Relaxed structures: RuAl(110) on Sr-ended SrZrO3(010) (orthorhombic perovskite structure)

The metal film is strained to fit the substrate, and the learned potential PET-MAD placed it. DFT then relaxed the substrate's upper half and the film's two nearest planes, with the rest of the film rigid.

The substrate's slab alone (36 O, 12 Sr and 12 Zr atoms), relaxed in r2SCAN+rVV10:
60
Lattice="0 5.8243 0 -17.3282 0 0 0 0 26.2188" pbc="T T F"
O -15.736 1.309 5.5
O -9.96 1.309 5.5
O -4.184 1.309 5.5
O -16.033 4.221 5.501
O -10.257 4.221 5.501
O -4.481 4.221 5.501
Zr -17.266 0.031 5.811
Zr -11.49 0.031 5.811
Zr -5.714 0.031 5.811
Zr -14.502 2.943 5.811
Zr -8.726 2.943 5.811
Zr -2.95 2.943 5.811
O -12.896 1.547 6.087
O -7.12 1.547 6.087
O -1.344 1.547 6.087
O -13.097 4.459 6.087
O -7.321 4.459 6.087
O -1.545 4.459 6.087
Sr -14.401 0.181 7.75
Sr -8.625 0.181 7.75
Sr -2.849 0.181 7.75
O -14.875 2.802 7.75
O -9.099 2.802 7.75
O -3.323 2.802 7.75
Sr -11.591 3.093 7.75
Sr -5.815 3.093 7.75
Sr -0.039 3.093 7.75
O -16.893 5.714 7.75
O -11.117 5.714 7.75
O -5.341 5.714 7.75
O -12.719 1.727 9.578
O -6.943 1.727 9.578
O -1.167 1.727 9.578
O -13.269 4.639 9.578
O -7.493 4.639 9.578
O -1.716 4.639 9.578
Zr -14.457 2.882 9.86
Zr -8.681 2.882 9.86
Zr -2.905 2.882 9.86
Zr -17.308 5.793 9.86
Zr -11.532 5.793 9.86
Zr -5.756 5.793 9.86
O -15.588 1.152 10.101
O -9.812 1.152 10.101
O -4.036 1.152 10.101
O -16.175 4.065 10.102
O -10.399 4.065 10.102
O -4.623 4.065 10.102
Sr -11.673 2.667 11.698
Sr -5.897 2.667 11.698
Sr -0.121 2.667 11.698
Sr -14.317 5.579 11.699
Sr -8.541 5.579 11.699
Sr -2.765 5.579 11.699
O -11.912 0.157 11.855
O -6.136 0.157 11.855
O -0.36 0.157 11.855
O -14.075 3.07 11.854
O -8.299 3.07 11.854
O -2.522 3.07 11.854

The strained film alone (32 Al and 32 Ru atoms), relaxed in r2SCAN+rVV10:
64
Lattice="0 5.8243 0 -17.3282 0 0 0 0 26.2188" pbc="T T F"
Ru -13.339 0.798 14.064
Ru -9.007 0.798 14.064
Ru -4.675 0.798 14.064
Ru -0.343 0.798 14.064
Al -15.505 2.254 14.052
Al -11.173 2.254 14.052
Al -6.841 2.254 14.052
Al -2.509 2.254 14.052
Ru -13.339 3.71 14.064
Ru -9.007 3.71 14.064
Ru -4.675 3.71 14.064
Ru -0.343 3.71 14.064
Al -15.505 5.166 14.052
Al -11.173 5.166 14.052
Al -6.841 5.166 14.052
Al -2.509 5.166 14.052
Ru -15.505 0.798 16.151
Ru -11.173 0.798 16.151
Ru -6.841 0.798 16.151
Ru -2.509 0.798 16.151
Al -13.339 2.254 16.16
Al -9.007 2.254 16.16
Al -4.675 2.254 16.16
Al -0.343 2.254 16.16
Ru -15.505 3.71 16.151
Ru -11.173 3.71 16.151
Ru -6.841 3.71 16.151
Ru -2.509 3.71 16.151
Al -13.339 5.166 16.16
Al -9.007 5.166 16.16
Al -4.675 5.166 16.16
Al -0.343 5.166 16.16
Ru -13.339 0.798 18.241
Ru -9.007 0.798 18.241
Ru -4.675 0.798 18.241
Ru -0.343 0.798 18.241
Al -15.505 2.254 18.241
Al -11.173 2.254 18.241
Al -6.841 2.254 18.241
Al -2.509 2.254 18.241
Ru -13.339 3.71 18.241
Ru -9.007 3.71 18.241
Ru -4.675 3.71 18.241
Ru -0.343 3.71 18.241
Al -15.505 5.166 18.241
Al -11.173 5.166 18.241
Al -6.841 5.166 18.241
Al -2.509 5.166 18.241
Ru -15.505 0.798 20.346
Ru -11.173 0.798 20.346
Ru -6.841 0.798 20.346
Ru -2.509 0.798 20.346
Al -13.339 2.254 20.346
Al -9.007 2.254 20.346
Al -4.675 2.254 20.346
Al -0.343 2.254 20.346
Ru -15.505 3.71 20.346
Ru -11.173 3.71 20.346
Ru -6.841 3.71 20.346
Ru -2.509 3.71 20.346
Al -13.339 5.166 20.346
Al -9.007 5.166 20.346
Al -4.675 5.166 20.346
Al -0.343 5.166 20.346
